Relaxed structures from a DFT study of C at the asymmetric 52.2° grain boundary (3 -4 0)/(2 -11 10) (Σ75) in CsCl-type NiAl

They can include metastable forms and reference structures, such as a clean host or a free molecule. Learned potentials proposed many of the starting structures, and made any amorphous part.

A form of the boundary (Al151C12Ni151), relaxed in r2SCAN:
314
Lattice="8.5913 0 -0.0003 -2.8638 14.3188 0.0154 -0.502 -5.3928 30.0825" pbc="T T T"
Al 0 0 0
Al 5.721 0 0.001
Ni -1.42 12.305 0.217
Ni 1.43 12.302 0.213
Ni 4.297 12.304 0.232
Al 0.002 10.291 0.536
Al 2.868 10.291 0.533
Al 5.741 10.291 0.532
Ni -1.428 8.277 0.885
Ni 1.446 8.289 0.883
Ni 4.297 8.292 0.884
Al 0.01 6.296 1.143
Al 5.718 6.296 1.146
Al 2.87 6.298 1.162
Ni 1.423 4.295 1.463
Ni 4.296 4.284 1.461
Ni 7.149 4.297 1.468
Al -0.01 2.299 1.759
Al 2.857 2.299 1.776
Al 5.713 2.292 1.772
Ni 1.436 0.294 1.992
Ni 4.276 0.274 2.018
Ni 7.152 0.289 2.003
Al -0.013 12.581 2.232
Al 2.846 12.586 2.208
Al 5.752 12.589 2.225
Ni -1.428 10.56 2.531
Ni 1.437 10.574 2.518
Ni 4.311 10.587 2.498
Al 0.023 8.597 2.886
Al 2.892 8.574 2.913
Al 5.729 8.584 2.91
Ni -1.428 6.596 3.135
Ni 1.438 6.599 3.192
Ni 4.33 6.557 3.213
Al 2.825 4.591 3.437
Al -0.028 4.596 3.464
Al 5.767 4.581 3.475
Ni 1.389 2.611 3.788
Ni 4.287 2.606 3.826
Ni 7.128 2.564 3.791
Al -0.015 0.578 3.979
Al 2.86 0.588 4.02
Al 5.697 0.572 4.008
Ni 4.274 12.879 4.141
Ni 1.413 12.861 4.205
Ni -1.42 12.898 4.258
Al 2.917 10.841 4.476
Al -0.028 10.86 4.521
Al 5.747 10.861 4.52
Ni -1.376 8.868 4.971
Ni 1.473 8.861 4.997
Ni 4.337 8.888 5.01
Al 0.019 6.889 5.098
Al 5.836 6.836 5.189
Al 2.927 6.889 5.225
Ni 4.245 4.87 5.344
Ni 1.423 4.924 5.458
Al -0.06 2.857 5.731
Al 5.682 2.831 5.777
Al 2.803 2.905 5.761
Ni 1.386 0.902 6.005
Ni 7.149 0.898 6.033
Ni 4.291 0.839 6.062
Al 2.876 13.146 6.108
Al 5.626 13.206 6.075
Al -0.018 13.157 6.226
Ni 1.493 11.098 6.305
Ni 4.305 11.145 6.475
Ni -1.522 11.168 6.572
C 0.112 4.369 6.995
C 4.953 4.611 7.021
C 0.033 5.724 7.033
Al 5.805 9 6.99
Ni -1.137 7.217 7.122
Al 0.087 9.347 7.124
Ni 4.551 6.504 7.175
Ni 1.482 7.099 7.155
Al 3.043 9.01 7.185
C 1.916 2.078 7.477
C 5.606 3.629 7.721
Ni 6 1.778 8.14
Ni 7.057 -0.811 8.155
Ni 2.327 0.356 8.238
Al -0.076 1.21 8.201
Al 2.693 11.499 8.23
Al 4.612 -0.201 8.334
C -1.824 10.27 8.325
Ni 0.285 12.127 8.29
Al -2.074 12.681 8.355
Al 3.633 2.564 8.545
Ni 1.171 3.56 8.527
Al -1.241 3.953 8.719
Al 2.574 5.546 8.886
Ni 0.138 6.051 9.045
Ni 4.831 4.841 9.055
Al 6.273 6.769 9.156
Ni -0.803 8.748 9.348
Ni 3.939 7.502 9.357
Al 1.571 8.07 9.399
Al 5.412 9.404 9.653
Ni 3.124 9.923 9.924
Al 0.789 10.574 9.957
Ni -1.539 11.176 10.027
Al 4.547 12.005 10.115
Ni 5.015 -1.687 10.231
Ni 0.201 -0.242 10.242
Al 2.629 -0.985 10.276
Al 6.435 0.382 10.304
Ni 4.057 1.057 10.391
Al 1.661 1.709 10.44
Ni -0.725 2.355 10.472
Al 5.453 3.063 10.707
Ni 3.03 3.734 10.65
Al 0.669 4.399 10.825
Ni 6.885 5.058 10.879
Al 4.472 5.757 11.173
Ni 2.062 6.396 11.181
Al -0.298 7.063 11.256
Ni 5.951 7.732 11.407
Al 3.578 8.32 11.622
Ni 1.215 8.983 11.691
Al -1.179 9.647 11.785
Ni 5.021 10.358 11.869
Al 2.63 11.038 12.012
Al 0.692 -1.906 12.11
Ni 0.198 11.696 12.058
Ni 6.886 -1.211 12.214
Al 4.496 -0.548 12.304
Ni 2.094 0.136 12.355
Al -0.28 0.799 12.422
Ni 5.934 1.462 12.529
Al 3.548 2.136 12.591
Ni 1.174 2.797 12.636
Al -1.219 3.448 12.757
Ni 4.996 4.105 12.974
Al 2.612 4.763 12.981
Ni 0.222 5.425 13.051
Al 6.448 6.079 13.201
Ni 4.087 6.724 13.409
Al 1.69 7.377 13.455
Ni -0.673 8.049 13.514
Al 5.515 8.725 13.658
Ni 3.129 9.392 13.772
Al 0.722 10.075 13.845
Ni -1.689 10.761 13.916
Al 4.521 11.448 14.019
Ni 4.975 -2.196 14.11
Al 2.587 -1.515 14.179
Ni 0.19 -0.833 14.269
Al 6.394 -0.159 14.374
Ni 3.997 0.52 14.453
Al 1.618 1.188 14.507
Ni -0.772 1.857 14.622
Al 5.451 2.502 14.754
Ni 3.061 3.176 14.832
Al 0.689 3.833 14.886
Ni -1.683 4.479 15.044
Al 4.535 5.125 15.202
Ni 2.164 5.782 15.256
Al -0.227 6.456 15.334
Ni 5.996 7.101 15.467
Al 3.606 7.771 15.581
Ni 1.228 8.438 15.635
Al -1.17 9.117 15.714
Ni 5.034 9.791 15.819
Al 2.637 10.473 15.909
Ni 0.25 11.155 15.979
Al 0.703 -2.489 16.069
Ni 6.914 -1.803 16.172
Al 4.503 -1.117 16.244
Ni 2.096 -0.433 16.316
Al -0.291 0.233 16.431
Ni 5.897 0.909 16.574
Al 3.534 1.581 16.633
Ni 1.137 2.235 16.679
Al -1.223 2.88 16.887
Ni 5.002 3.533 17.037
Al 2.612 4.195 17.107
Ni 0.228 4.853 17.114
Al 6.444 5.511 17.331
Ni 4.051 6.161 17.452
Al 1.676 6.822 17.497
Ni -0.709 7.496 17.559
Al 5.505 8.159 17.667
Ni 3.131 8.823 17.734
Al 0.728 9.506 17.784
Ni -1.662 10.169 17.874
Ni 5.027 -2.738 18.03
Al 4.532 10.864 17.978
Al 2.595 -2.08 18.076
Ni 0.203 -1.4 18.219
Al 6.403 -0.689 18.303
Ni 4.009 -0.025 18.398
Al 1.646 0.638 18.466
Ni -0.727 1.226 18.681
Al 5.523 1.896 18.833
Ni 3.163 2.562 18.907
Al 0.752 3.202 18.915
Ni -1.66 3.9 19.21
Al 4.556 4.559 19.263
Ni 2.194 5.224 19.438
Al -0.229 5.895 19.382
Ni 5.95 6.603 19.616
Al 3.563 7.249 19.648
Ni 1.168 7.901 19.697
Al -1.21 8.576 19.784
Ni 5.023 9.2 19.846
Al 2.596 9.943 19.812
Ni 0.209 10.645 19.858
Al 0.678 -3.046 19.973
Ni 6.764 -2.218 20.061
Al 4.435 -1.616 20.131
Ni 2.101 -0.965 20.164
Al -0.187 -0.446 20.435
Ni 6.027 0.21 20.74
Al 3.653 0.888 20.689
Ni 1.285 1.456 20.731
Al -1.049 2.189 20.932
Ni 5.087 2.907 21.043
Ni 0.394 4.117 21.034
Al 2.651 3.413 21.202
Al 6.465 5.005 21.369
Al 1.591 6.394 21.543
Ni 4.054 5.398 21.561
Al 7.298 -3.723 21.733
Ni 4.939 -3.168 21.798
C 7.048 -1.312 21.764
Ni 2.897 8.602 21.85
Al 0.612 9.16 21.754
Al 2.532 -2.541 21.859
Ni -0.775 7.18 21.948
Al 5.301 7.748 21.887
Ni -1.833 9.769 21.933
C -0.382 5.329 22.368
C 3.309 6.88 22.611
Al 2.182 -0.052 22.903
Ni 3.742 1.86 22.934
Ni 0.674 2.454 22.913
Al 5.138 -0.389 22.964
Ni 6.361 1.741 22.967
Al -0.58 -0.042 23.099
C 5.192 3.234 23.055
C 0.271 4.347 23.067
C 5.112 4.589 23.093
Ni 6.746 -2.21 23.516
Ni 0.919 -2.187 23.613
Ni 3.731 -2.14 23.783
Al 5.243 -4.199 23.862
Al -0.402 -4.247 24.013
Al 2.349 -4.187 23.98
Ni 0.933 8.119 24.026
Ni -1.925 8.06 24.055
Ni 3.838 8.057 24.083
Al -0.458 6.128 24.312
Al 2.421 6.054 24.328
Al 5.284 6.102 24.358
Ni 3.801 4.034 24.63
Ni 0.979 4.088 24.744
Al -0.611 2.122 24.899
Al 2.297 2.069 24.863
Al 5.205 2.069 24.99
Ni 0.887 0.07 25.078
Ni 3.752 0.097 25.091
Ni 6.601 0.091 25.117
Al -0.523 -1.903 25.568
Al 2.308 -1.883 25.612
Al 5.253 -1.902 25.567
Ni 6.645 -3.939 25.83
Ni 0.951 -3.921 25.947
Ni 3.811 -3.903 25.883
Al -0.473 8.386 26.08
Al 2.365 8.37 26.068
Al 5.239 8.38 26.11
Ni 3.836 6.347 26.3
Ni -1.904 6.394 26.297
Ni 0.938 6.352 26.262
Al -0.542 4.377 26.613
Al 5.252 4.362 26.624
Al 2.399 4.367 26.651
Ni 0.895 2.401 26.875
Ni 3.787 2.359 26.896
Ni 6.652 2.362 26.953
Al -0.505 0.374 27.179
Al 2.333 0.384 27.175
Al 5.202 0.361 27.202
Ni 0.913 -1.629 27.59
Ni 3.787 -1.616 27.57
Ni 6.652 -1.602 27.557
Al -0.528 -3.63 27.863
Al 2.378 -3.628 27.88
Al 5.237 -3.623 27.856
Ni -1.927 8.669 28.086
Ni 0.948 8.685 28.07
Ni 3.788 8.664 28.096
Al -0.488 6.666 28.316
Al 2.368 6.659 28.312
Al 5.235 6.659 28.329
Ni -1.925 4.661 28.62
Ni 0.928 4.674 28.627
Ni 3.801 4.663 28.625
Al -0.493 2.663 28.943
Al 2.354 2.66 28.926
Al 5.214 2.662 28.945
Ni 0.927 0.666 29.204
Ni 3.779 0.669 29.205
Ni 6.652 0.681 29.203
Al -0.517 -1.333 29.556
Al 2.357 -1.332 29.556
Al 5.222 -1.333 29.552
Ni 0.927 -3.346 29.856
Ni 3.794 -3.344 29.876
Ni 6.645 -3.347 29.871
Al 2.367 -5.361 30.072

A form of the boundary (Al153C12Ni153), relaxed in r2SCAN:
318
Lattice="8.5913 0 0.0039 -2.8638 14.3188 -0.0028 0.7895 -5.7755 30.3949" pbc="T T T"
Al 0 0 0
Al 2.859 0.005 0.004
Ni -1.422 12.322 0.204
Ni 1.425 12.316 0.203
Ni 4.306 12.304 0.203
Al 0.002 10.294 0.48
Al 2.863 10.295 0.488
Al 5.743 10.299 0.476
Ni -1.433 8.288 0.832
Ni 1.427 8.273 0.845
Ni 4.308 8.319 0.832
Al -0.013 6.3 1.17
Al 2.879 6.306 1.171
Al 5.714 6.307 1.194
Ni 1.43 4.304 1.533
Ni 4.275 4.312 1.511
Ni 7.161 4.314 1.511
Al -0.019 2.298 1.785
Al 2.873 2.297 1.778
Al 5.72 2.3 1.79
Ni 4.306 0.283 2.039
Ni 1.427 0.317 2.054
Ni 7.159 0.289 2.059
Al -0.012 12.602 2.225
Al 2.864 12.582 2.185
Al 5.762 12.597 2.204
Ni 4.34 10.564 2.439
Ni -1.425 10.57 2.47
Ni 1.403 10.586 2.461
Al -0.013 8.592 2.836
Al 2.868 8.58 2.83
Al 5.745 8.559 2.866
Ni 1.431 6.626 3.136
Ni 7.159 6.563 3.22
Ni 4.268 6.576 3.274
Al 0.036 4.594 3.531
Al 2.826 4.588 3.546
Al 5.699 4.59 3.467
Ni 1.433 2.539 3.758
Ni 4.283 2.57 3.837
Ni 7.137 2.607 3.799
Al 2.874 0.573 4.05
Al -0.047 0.575 4.089
Al 5.765 0.591 4.075
Ni 4.319 12.805 4.119
Ni 1.45 12.897 4.188
Ni -1.428 12.935 4.275
Al 2.874 10.83 4.357
Al 5.792 10.85 4.453
Al -0.004 10.893 4.468
Ni 4.299 8.815 4.841
Ni -1.38 8.898 4.916
Ni 1.403 8.884 4.856
Al 0.011 6.919 5.12
Al 2.754 6.827 5.217
Al 5.748 6.91 5.293
Ni 7.115 4.876 5.409
Ni 4.346 4.937 5.482
Al 0 2.851 5.732
Al 2.925 2.875 5.8
Al 5.606 2.91 5.862
Ni 4.337 0.816 6.032
Ni 1.407 0.787 6.075
Al 2.948 13.138 6.111
Ni 4.261 11.102 6.227
Al 5.637 13.121 6.196
Al 2.966 -1.146 6.27
Ni 1.542 11.133 6.27
Ni 7.091 0.979 6.434
Ni -1.352 11.221 6.457
Al 2.875 9.185 6.837
Al 5.715 9.174 6.822
Ni 2.48 5.04 7.059
C 1.438 3.461 7.178
C 7.116 4.001 7.16
Al 0.131 5.292 7.16
Ni 1.35 7.355 7.196
Ni -1.14 7.463 7.242
C 4.233 4.135 7.336
Ni 3.941 7.111 7.293
C 7.023 2.63 7.41
Al 0.113 9.535 7.372
C 1.683 2.153 7.5
Ni 5.738 5.431 7.552
C 5.709 7.375 7.963
Ni 2.715 0.683 8.235
Al 3.073 11.442 8.24
Ni 5.509 10.991 8.263
Ni 0.669 12.04 8.337
Al 1.296 -1.52 8.404
Ni 7.371 -0.9 8.382
Al 5 -0.165 8.388
Al 0.254 1.006 8.52
Al 4.305 2.548 8.662
Ni 6.583 1.666 8.931
Al -0.697 3.758 9.145
Al 3.491 5.101 9.147
Ni 0.947 5.774 9.308
Al 7.143 6.419 9.403
Al 2.423 7.804 9.355
Ni 4.779 7.105 9.603
Ni 0.009 8.385 9.591
Al 6.202 9.112 9.608
Ni 3.791 9.819 9.918
Al 1.321 10.412 9.963
Ni -1.081 11.118 10.086
Ni 5.502 -1.783 10.292
Al 3.17 -1.085 10.348
Al 5.087 11.899 10.308
Ni 0.797 -0.396 10.473
Ni 4.646 0.913 10.558
Al 2.275 1.559 10.592
Al 6.999 0.127 10.657
Ni -0.115 2.136 10.825
Al 6.094 2.849 10.966
Ni 3.744 3.485 10.993
Al 1.406 4.138 11.013
Ni -0.955 4.832 11.218
Al 5.241 5.451 11.295
Ni 2.864 6.152 11.26
Al 0.473 6.84 11.437
Ni 6.644 7.494 11.509
Al 4.259 8.174 11.681
Ni 1.901 8.809 11.663
Al -0.523 9.482 11.796
Ni 5.678 10.175 11.928
Al 3.238 10.865 12.075
Ni 0.831 11.555 12.129
Al 1.323 -2.092 12.251
Ni 7.505 -1.43 12.453
Al 5.114 -0.754 12.477
Ni 2.743 -0.057 12.493
Al 0.373 0.562 12.678
Ni 6.597 1.238 12.803
Al 4.204 1.888 12.832
Ni 1.829 2.554 12.84
Al -0.548 3.213 13.024
Ni 5.648 3.879 13.138
Al 3.275 4.552 13.18
Ni 0.896 5.204 13.213
Al 7.107 5.888 13.375
Ni 4.728 6.535 13.485
Al 2.345 7.209 13.523
Ni -0.045 7.888 13.601
Al 6.154 8.55 13.732
Ni 3.764 9.221 13.858
Al 1.372 9.891 13.906
Ni -1.023 10.571 13.995
Al 5.169 11.232 14.163
Ni 5.632 -2.408 14.281
Al 3.244 -1.72 14.334
Ni 0.845 -1.066 14.472
Al 7.052 -0.396 14.607
Ni 4.673 0.284 14.667
Al 2.292 0.948 14.725
Ni -0.094 1.61 14.845
Al 6.109 2.277 14.972
Ni 3.741 2.943 15.037
Al 1.359 3.602 15.072
Ni -1.03 4.27 15.197
Al 5.172 4.938 15.322
Ni 2.79 5.597 15.357
Al 0.421 6.263 15.422
Ni 6.624 6.93 15.549
Al 4.238 7.593 15.669
Ni 1.857 8.256 15.727
Al -0.521 8.936 15.787
Ni 5.686 9.606 15.921
Al 3.287 10.26 16.06
Ni 0.899 10.948 16.113
Al 1.361 -2.692 16.231
Ni 7.553 -2.031 16.399
Al 5.158 -1.351 16.488
Ni 2.766 -0.681 16.536
Al 0.377 -0.01 16.662
Ni 6.575 0.652 16.792
Al 4.186 1.331 16.871
Ni 1.803 2.005 16.909
Al -0.576 2.652 17.019
Ni 5.635 3.336 17.18
Al 3.256 3.988 17.214
Ni 0.883 4.661 17.256
Al 7.079 5.327 17.37
Ni 4.702 5.986 17.554
Al 2.327 6.652 17.562
Ni -0.066 7.303 17.59
Al 6.158 7.978 17.716
Ni 3.788 8.597 17.901
Al 1.417 9.294 17.917
Ni -0.974 9.97 17.94
Al 5.208 10.632 18.143
Ni 5.699 -3.015 18.265
Al 3.292 -2.324 18.319
Ni 0.853 -1.635 18.466
Al 7.054 -0.942 18.598
Ni 4.63 -0.268 18.731
Al 2.271 0.366 18.712
Ni -0.114 1.046 18.885
Al 6.057 1.701 18.957
Ni 3.666 2.388 19.134
Al 1.289 3.09 19.099
Ni 7.486 3.708 19.176
Al 5.125 4.402 19.381
Ni 2.786 5.055 19.401
Al 0.436 5.691 19.428
Ni 6.646 6.404 19.569
Al -0.469 8.413 19.737
Al 4.256 6.981 19.802
Ni 1.884 7.627 19.836
Ni 5.733 8.936 19.921
Al 3.36 9.625 20.046
Al 1.443 -3.359 20.086
Ni 1.028 10.323 20.102
Ni 7.611 -2.578 20.308
Al 5.21 -1.871 20.431
Ni 2.74 -1.279 20.476
Al 0.329 -0.572 20.786
Ni 6.521 0.155 20.803
Ni 1.752 1.435 20.791
Al 4.108 0.736 21.039
Al -0.613 2.121 20.991
Ni 5.584 2.766 21.086
Al 3.039 3.439 21.247
Al 7.228 4.782 21.249
Ni -0.052 6.874 21.463
Al 2.226 5.992 21.732
Al 6.277 7.534 21.874
Al 1.531 8.705 22.006
Ni -0.84 9.44 22.012
Al 5.235 10.06 21.99
Ni 5.862 -3.499 22.057
Ni 1.022 -2.451 22.131
Al 3.457 -2.902 22.154
Ni 3.816 7.857 22.159
C 0.822 1.166 22.431
Ni 0.793 3.109 22.842
C 4.848 6.387 22.893
Al 6.417 -0.994 23.022
C -0.492 5.91 22.984
Ni 2.59 1.429 23.101
C 2.297 4.406 23.058
Ni 7.671 1.077 23.152
Ni 5.181 1.185 23.198
Al 6.4 3.248 23.233
C -0.586 4.539 23.234
C 5.093 5.079 23.216
Ni 4.05 3.5 23.335
Al 0.815 -0.634 23.572
Al 3.656 -0.645 23.557
Ni 7.883 -2.681 23.937
Ni -0.56 7.561 23.96
Ni 4.989 -2.593 24.124
Al 3.565 9.686 24.124
Al 0.893 -4.58 24.198
Ni 2.27 -2.562 24.167
Al 3.583 -4.597 24.282
Ni 5.124 7.753 24.319
Ni 2.193 7.724 24.362
Al 0.924 5.63 24.532
Al 3.606 5.665 24.594
Al 6.53 5.689 24.662
Ni 2.185 3.603 24.912
Ni -0.584 3.664 24.985
Al 0.782 1.631 25.1
Al 3.777 1.713 25.177
Al 6.519 1.621 25.274
Ni 7.911 -0.357 25.477
Ni 5.127 -0.343 25.538
Ni 2.232 -0.275 25.553
Al 6.534 -2.352 25.926
Al 0.739 -2.31 25.941
Al 3.657 -2.29 26.037
Ni 7.958 -4.395 26.119
Ni 5.081 -4.357 26.206
Ni 2.212 -4.264 26.275
Al 0.766 7.949 26.319
Al 3.656 7.967 26.344
Al 6.577 7.965 26.305
Ni -0.606 5.933 26.595
Ni 2.247 5.97 26.557
Ni 5.098 6.001 26.636
Al 3.705 3.952 26.848
Al 0.832 3.95 26.927
Al 6.495 3.947 26.863
Ni 2.262 1.964 27.12
Ni -0.629 1.977 27.174
Ni 5.099 1.914 27.258
Al 0.786 -0.019 27.528
Al 6.544 -0.052 27.558
Al 3.663 -0.04 27.564
Ni 5.127 -2.046 27.933
Ni 7.956 -2.03 27.924
Ni 2.19 -2.024 27.955
Al 0.769 -4.057 28.19
Al 6.543 -4.062 28.169
Al 3.667 -4.042 28.209
Ni 5.103 8.224 28.34
Ni -0.628 8.251 28.334
Ni 2.224 8.257 28.355
Al 0.81 6.24 28.604
Al 3.657 6.243 28.616
Al 6.549 6.242 28.609
Ni -0.63 4.227 28.883
Ni 2.256 4.228 28.883
Ni 5.1 4.236 28.861
Al 0.817 2.233 29.2
Al 3.652 2.234 29.223
Al 6.543 2.24 29.224
Ni 5.104 0.267 29.549
Ni 2.223 0.221 29.562
Ni 7.964 0.252 29.562
Al 0.787 -1.759 29.918
Al 3.667 -1.755 29.906
Al 6.529 -1.754 29.914
Ni 2.225 -3.764 30.191
Ni 5.106 -3.776 30.191
Ni 7.953 -3.781 30.19
Al 3.672 8.536 30.39
